Relaxed structures from a DFT study of SiCl4 adsorbed on hydroxylated hexagonal La2O3(0001), with 10.0 OH per nm²

They can include metastable forms and reference structures, such as a clean host or a free molecule. Learned potentials proposed many of the starting structures, and made any amorphous part.

A slab (Cl4H12La36O60Si), relaxed in r2SCAN+rVV10 with the first 45 atoms held:
113
Lattice="11.7859 0 0 -5.893 10.2069 0 0 0 33" pbc="T T F"
O 1.963 1.134 5
O 5.891 1.134 5
O 9.82 1.134 5
O -0.001 4.536 5
O 3.927 4.536 5
O 7.856 4.536 5
O -1.966 7.938 5
O 1.963 7.938 5
O 5.891 7.938 5
La -0.001 2.267 5.603
La 3.928 2.267 5.603
La 7.856 2.267 5.603
La -1.965 5.67 5.603
La 1.963 5.67 5.603
La 5.892 5.67 5.603
La -3.93 9.072 5.603
La -0.001 9.072 5.603
La 3.928 9.072 5.603
O 3.926 0 7.106
O 7.855 0 7.106
O 11.784 0 7.106
O 1.962 3.402 7.106
O 5.891 3.402 7.106
O 9.82 3.402 7.106
O -0.002 6.805 7.106
O 3.926 6.805 7.106
O 7.855 6.805 7.106
La 1.96 1.131 8.585
La 5.888 1.131 8.585
La 9.817 1.131 8.585
La -0.005 4.533 8.585
La 3.924 4.533 8.585
La 7.853 4.533 8.585
La -1.969 7.936 8.585
La 1.96 7.936 8.585
La 5.888 7.936 8.585
O -0.004 2.265 9.241
O 3.924 2.265 9.241
O 7.853 2.265 9.241
O -1.968 5.668 9.241
O 1.96 5.668 9.241
O 5.889 5.668 9.241
O -3.933 9.07 9.241
O -0.004 9.07 9.241
O 3.924 9.07 9.241
O 5.885 7.95 10.947
O 5.886 1.044 11.026
O 1.905 1.155 11.034
O 9.875 1.191 11.066
O 3.982 4.563 11.091
O 7.773 4.559 11.074
O -1.917 7.878 11.118
O 1.937 7.917 11.147
O -0.007 4.559 11.313
La 3.906 2.219 11.683
La 7.847 2.227 11.714
La 5.888 5.794 11.725
La -3.962 9.074 11.743
La -0.014 9.065 11.665
La 4.004 9.119 11.741
La 0.016 2.228 11.801
La -2.087 5.634 11.756
La 2.062 5.638 11.752
O 6.042 9.844 13.205
O 5.841 2.756 13.257
O 2.479 3.181 13.332
O -4.06 7.141 13.287
O 4.05 7.333 13.294
O 3.692 0.181 13.422
O 9.071 3.274 13.438
O 8.072 0.327 13.551
H 5.863 3.676 13.643
O 0.029 8.688 14.028
O 5.823 5.181 14.146
O 1.8 5.807 14.115
O -1.709 5.862 14.097
O -0.125 2.314 14.292
La 5.854 0.783 14.712
La 1.934 1.297 14.731
La 5.888 7.843 14.722
La 3.722 4.533 14.937
La 8.006 4.754 14.879
La -2.02 7.983 14.943
La 2.118 7.954 14.88
La 9.633 1.491 14.976
La 0.015 4.617 15.042
O 4.106 2.148 15.725
O 4.167 9.408 15.723
O -4.178 9.405 15.862
O 7.347 2.433 16.136
O 3.853 6.643 16.187
O 0.023 6.817 16.207
O 1.78 3.511 16.338
O -1.891 3.713 16.255
O -3.85 6.743 16.295
O -1.175 9.597 16.594
H 4.207 2.284 16.674
H -4.077 8.915 16.685
H 4.113 9.297 16.679
O 1.277 9.496 16.715
H 0.265 9.479 16.93
H 4.008 6.564 17.133
H 0.031 7.073 17.133
H -1.94 3.683 17.215
H 7.825 6.458 17.209
H -1.694 10.123 17.206
H 1.935 3.411 17.281
Cl 5.652 4.373 17.411
H 1.765 10.011 17.382
Si 7.242 2.695 17.714
Cl 9.019 1.208 18.147
Cl 5.923 1.558 18.839
Cl 8.267 4.089 18.905

A slab (Cl4H12La36O60Si), relaxed in r2SCAN+rVV10 with the first 45 atoms held:
113
Lattice="11.7859 0 0 -5.893 10.2069 0 0 0 33" pbc="T T F"
O 1.963 1.134 5
O 5.891 1.134 5
O 9.82 1.134 5
O -0.001 4.536 5
O 3.927 4.536 5
O 7.856 4.536 5
O -1.966 7.938 5
O 1.963 7.938 5
O 5.891 7.938 5
La -0.001 2.267 5.603
La 3.928 2.267 5.603
La 7.856 2.267 5.603
La -1.965 5.67 5.603
La 1.963 5.67 5.603
La 5.892 5.67 5.603
La -3.93 9.072 5.603
La -0.001 9.072 5.603
La 3.928 9.072 5.603
O 3.926 0 7.106
O 7.855 0 7.106
O 11.784 0 7.106
O 1.962 3.402 7.106
O 5.891 3.402 7.106
O 9.82 3.402 7.106
O -0.002 6.805 7.106
O 3.926 6.805 7.106
O 7.855 6.805 7.106
La 1.96 1.131 8.585
La 5.888 1.131 8.585
La 9.817 1.131 8.585
La -0.005 4.533 8.585
La 3.924 4.533 8.585
La 7.853 4.533 8.585
La -1.969 7.936 8.585
La 1.96 7.936 8.585
La 5.888 7.936 8.585
O -0.004 2.265 9.241
O 3.924 2.265 9.241
O 7.853 2.265 9.241
O -1.968 5.668 9.241
O 1.96 5.668 9.241
O 5.889 5.668 9.241
O -3.933 9.07 9.241
O -0.004 9.07 9.241
O 3.924 9.07 9.241
O 5.89 1.03 11.031
O 1.892 1.163 11.026
O 9.887 1.174 11.05
O 5.885 7.931 10.962
O 3.976 4.583 11.088
O 7.786 4.574 11.071
O -1.913 7.878 11.121
O 1.931 7.912 11.145
O -0.012 4.564 11.239
La 3.897 2.227 11.658
La 7.87 2.23 11.677
La 5.886 5.776 11.721
La -3.966 9.09 11.741
La -0.012 9.058 11.669
La 0.006 2.252 11.81
La -2.061 5.627 11.752
La 2.032 5.631 11.756
La 3.999 9.11 11.753
O 5.871 2.821 13.126
O 2.409 3.25 13.22
O 6.015 9.889 13.194
O 9.185 3.275 13.339
O -4.012 7.186 13.327
O 4.037 7.293 13.323
O 3.662 0.153 13.379
O 8.11 0.279 13.507
H 5.882 3.676 13.633
O -1.66 5.886 14.122
O 0.025 8.727 14.084
O 5.856 5.196 14.203
O 1.712 5.871 14.153
O -0.101 2.389 14.358
La 5.892 0.85 14.64
La 1.941 1.349 14.695
La 5.905 7.822 14.735
La 3.677 4.608 14.824
La 8.055 4.717 14.828
La 9.652 1.48 14.925
La -2.054 8.002 14.911
La 2.107 8.01 14.938
La 0.003 4.654 15.204
O 4.109 2.253 15.449
O 7.422 2.433 15.695
O -4.109 9.415 15.819
O 4.256 9.434 15.753
O 3.924 6.607 16.169
O 1.86 3.568 16.341
O 7.909 6.672 16.271
O -0.031 6.937 16.307
H 4.348 2.34 16.409
O -1.928 3.708 16.358
H 7.085 2.459 16.61
H -4.04 9.167 16.746
H 4.236 9.208 16.691
O 1.446 9.64 16.836
O -1.197 9.754 16.762
H -0.272 9.468 16.966
H 3.902 6.657 17.129
H 2.243 3.368 17.202
H 7.896 6.608 17.23
H 4.586 0.337 17.341
H 9.543 3.556 17.253
H -0.013 7.054 17.262
Cl 5.269 2.331 18.12
Si 1.986 9.818 18.303
Cl 8.96 1.35 18.546
Cl 3.374 8.359 18.833
Cl 0.573 9.666 19.754

A slab (Cl4H12La36O60Si), relaxed in r2SCAN+rVV10 with the first 45 atoms held:
113
Lattice="11.7859 0 0 -5.893 10.2069 0 0 0 33" pbc="T T F"
O 1.963 1.134 5
O 5.891 1.134 5
O 9.82 1.134 5
O -0.001 4.536 5
O 3.927 4.536 5
O 7.856 4.536 5
O -1.966 7.938 5
O 1.963 7.938 5
O 5.891 7.938 5
La -0.001 2.267 5.603
La 3.928 2.267 5.603
La 7.856 2.267 5.603
La -1.965 5.67 5.603
La 1.963 5.67 5.603
La 5.892 5.67 5.603
La -3.93 9.072 5.603
La -0.001 9.072 5.603
La 3.928 9.072 5.603
O 3.926 0 7.106
O 7.855 0 7.106
O 11.784 0 7.106
O 1.962 3.402 7.106
O 5.891 3.402 7.106
O 9.82 3.402 7.106
O -0.002 6.805 7.106
O 3.926 6.805 7.106
O 7.855 6.805 7.106
La 1.96 1.131 8.585
La 5.888 1.131 8.585
La 9.817 1.131 8.585
La -0.005 4.533 8.585
La 3.924 4.533 8.585
La 7.853 4.533 8.585
La -1.969 7.936 8.585
La 1.96 7.936 8.585
La 5.888 7.936 8.585
O -0.004 2.265 9.241
O 3.924 2.265 9.241
O 7.853 2.265 9.241
O -1.968 5.668 9.241
O 1.96 5.668 9.241
O 5.889 5.668 9.241
O -3.933 9.07 9.241
O -0.004 9.07 9.241
O 3.924 9.07 9.241
O 5.89 7.939 10.948
O 5.861 1.038 11.015
O 1.918 1.174 11.013
O 9.861 1.189 11.024
O 3.974 4.556 11.106
O 7.779 4.556 11.073
O -1.887 7.862 11.155
O 1.943 7.913 11.159
O -0.003 4.578 11.257
La 3.903 2.22 11.686
La 7.833 2.202 11.716
La 5.887 5.78 11.719
La -3.96 9.086 11.683
La 0.011 9.075 11.7
La 4.007 9.133 11.732
La -0.011 2.241 11.758
La -2.073 5.608 11.771
La 2.049 5.644 11.772
O -5.692 10.008 13.124
O -4.008 7.12 13.239
O 4.083 7.257 13.244
O 5.792 2.67 13.298
O 3.584 0.031 13.411
O 8.165 0.209 13.414
O 2.482 3.2 13.358
O 9.105 3.268 13.365
H 5.888 3.571 13.702
O 0.037 8.666 14.097
O -0.141 2.502 14.206
O 5.854 5.144 14.2
O 1.745 5.842 14.174
O -1.589 5.866 14.205
La 1.771 1.191 14.61
La 5.926 7.695 14.738
La -2.167 8.061 14.738
La 2.233 8.076 14.807
La 5.836 0.752 14.909
La 9.635 1.459 14.941
La 3.707 4.534 14.883
La 8.079 4.705 14.893
La 0.046 4.588 15.151
O 4.374 9.377 15.523
O 3.893 2.156 15.8
O 7.299 2.542 15.775
O -4.107 9.27 15.793
O 4.024 6.647 16.123
O -1.961 3.686 16.337
O 7.861 6.611 16.254
O 1.796 10.04 16.316
H 4.26 9.377 16.481
O -1.083 9.353 16.609
H -4.501 9.601 16.614
H 7.492 2.385 16.706
O 0.352 7.197 16.696
H 3.734 2.134 16.752
O 2.013 4.352 16.799
H -0.183 8.057 16.811
H 3.915 6.617 17.08
H -3.905 7.071 17.096
Cl 0.165 1.384 17.162
H -1.727 3.435 17.237
H 1.441 9.891 17.197
H -1.703 9.613 17.297
H 0.58 6.908 17.588
Si 1.984 4.321 18.364
Cl 0.075 4.467 19.113
Cl 2.935 2.711 19.194
Cl 2.927 5.982 19.18

A slab (Cl4H12La36O60Si), relaxed in r2SCAN+rVV10 with the first 45 atoms held:
113
Lattice="11.7859 0 0 -5.893 10.2069 0 0 0 33" pbc="T T F"
O 1.963 1.134 5
O 5.891 1.134 5
O 9.82 1.134 5
O -0.001 4.536 5
O 3.927 4.536 5
O 7.856 4.536 5
O -1.966 7.938 5
O 1.963 7.938 5
O 5.891 7.938 5
La -0.001 2.267 5.603
La 3.928 2.267 5.603
La 7.856 2.267 5.603
La -1.965 5.67 5.603
La 1.963 5.67 5.603
La 5.892 5.67 5.603
La -3.93 9.072 5.603
La -0.001 9.072 5.603
La 3.928 9.072 5.603
O 3.926 0 7.106
O 7.855 0 7.106
O 11.784 0 7.106
O 1.962 3.402 7.106
O 5.891 3.402 7.106
O 9.82 3.402 7.106
O -0.002 6.805 7.106
O 3.926 6.805 7.106
O 7.855 6.805 7.106
La 1.96 1.131 8.585
La 5.888 1.131 8.585
La 9.817 1.131 8.585
La -0.005 4.533 8.585
La 3.924 4.533 8.585
La 7.853 4.533 8.585
La -1.969 7.936 8.585
La 1.96 7.936 8.585
La 5.888 7.936 8.585
O -0.004 2.265 9.241
O 3.924 2.265 9.241
O 7.853 2.265 9.241
O -1.968 5.668 9.241
O 1.96 5.668 9.241
O 5.889 5.668 9.241
O -3.933 9.07 9.241
O -0.004 9.07 9.241
O 3.924 9.07 9.241
O 1.922 1.15 10.972
O 5.884 1.077 11.004
O 9.839 1.145 10.956
O 5.894 7.966 10.98
O -1.935 7.93 11.13
O 1.916 7.911 11.085
O 3.965 4.519 11.209
O 7.836 4.548 11.191
O 0.002 4.579 11.17
La -0.012 2.21 11.743
La 3.88 2.17 11.708
La 7.894 2.194 11.685
La -2.005 5.666 11.724
La 2.022 5.678 11.696
La 5.893 5.796 11.748
La 0.014 9.107 11.688
La 3.953 9.089 11.73
La -3.981 9.123 11.757
O 11.602 0.11 13.12
O 5.915 2.734 13.21
O 4.072 7.052 13.218
O 8.064 0.157 13.271
O -4.059 7.254 13.289
O 3.615 0.183 13.391
O 2.147 2.987 13.408
O 9.724 3.057 13.356
H 5.933 3.612 13.677
O 1.619 5.769 14.043
O -0.038 8.635 14.025
O -1.706 5.795 14.097
O 5.974 5.119 14.211
La 3.677 4.617 14.648
La 9.816 1.06 14.699
La 5.972 0.757 14.81
La 8.161 4.548 14.804
La 5.868 7.544 14.844
La -2.112 7.961 14.881
La 2.25 1.285 15.027
La 1.961 7.874 15.022
La 0.007 4.547 15.119
O 7.776 2.313 15.646
O 4.427 2.494 15.648
O 4.103 9.033 15.587
O 0.007 2.091 15.663
O -4.39 9.281 15.675
O 3.92 6.369 16.208
O 7.799 6.529 16.162
O 0.06 6.748 16.245
O 2.098 3.828 16.337
O -1.751 9.961 16.309
O 1.303 9.738 16.436
H 4.112 9.336 16.516
H -0.25 1.95 16.593
H 8.035 2.149 16.569
H 4.321 2.511 16.605
H -4.134 9.159 16.597
O -1.973 4.335 16.703
H 7.941 6.537 17.114
H -1.241 9.883 17.123
H 1.934 10.108 17.074
H 3.86 6.337 17.166
H -0.053 6.914 17.186
H 2.068 3.932 17.292
Cl 9.778 0.916 17.752
Si -2.004 4.535 18.259
Cl -2.049 6.552 18.799
Cl 8.108 3.771 19.141
Cl -0.309 3.825 19.162
